Relaxed crystal structures

LiMnAs (P4/nmm), relaxed in r2SCAN+rVV10:
{"group": "P4/nmm", "origin": 2, "cell": {"a": 3.766, "c": 6.659}, "sites": [["Mn", "2c", 0.25, 0.25, 0.3628], ["Li", "2a", 0.75, 0.25, 0], ["As", "2c", 0.25, 0.25, 0.7353]]}

CsCrAs (P4/nmm), relaxed in r2SCAN:
{"group": "P4/nmm", "origin": 2, "cell": {"a": 4.635, "c": 8.217}, "sites": [["Cs", "2c", 0.25, 0.25, 0.3463], ["Cr", "2a", 0.75, 0.25, 0], ["As", "2c", 0.25, 0.25, 0.8659]]}
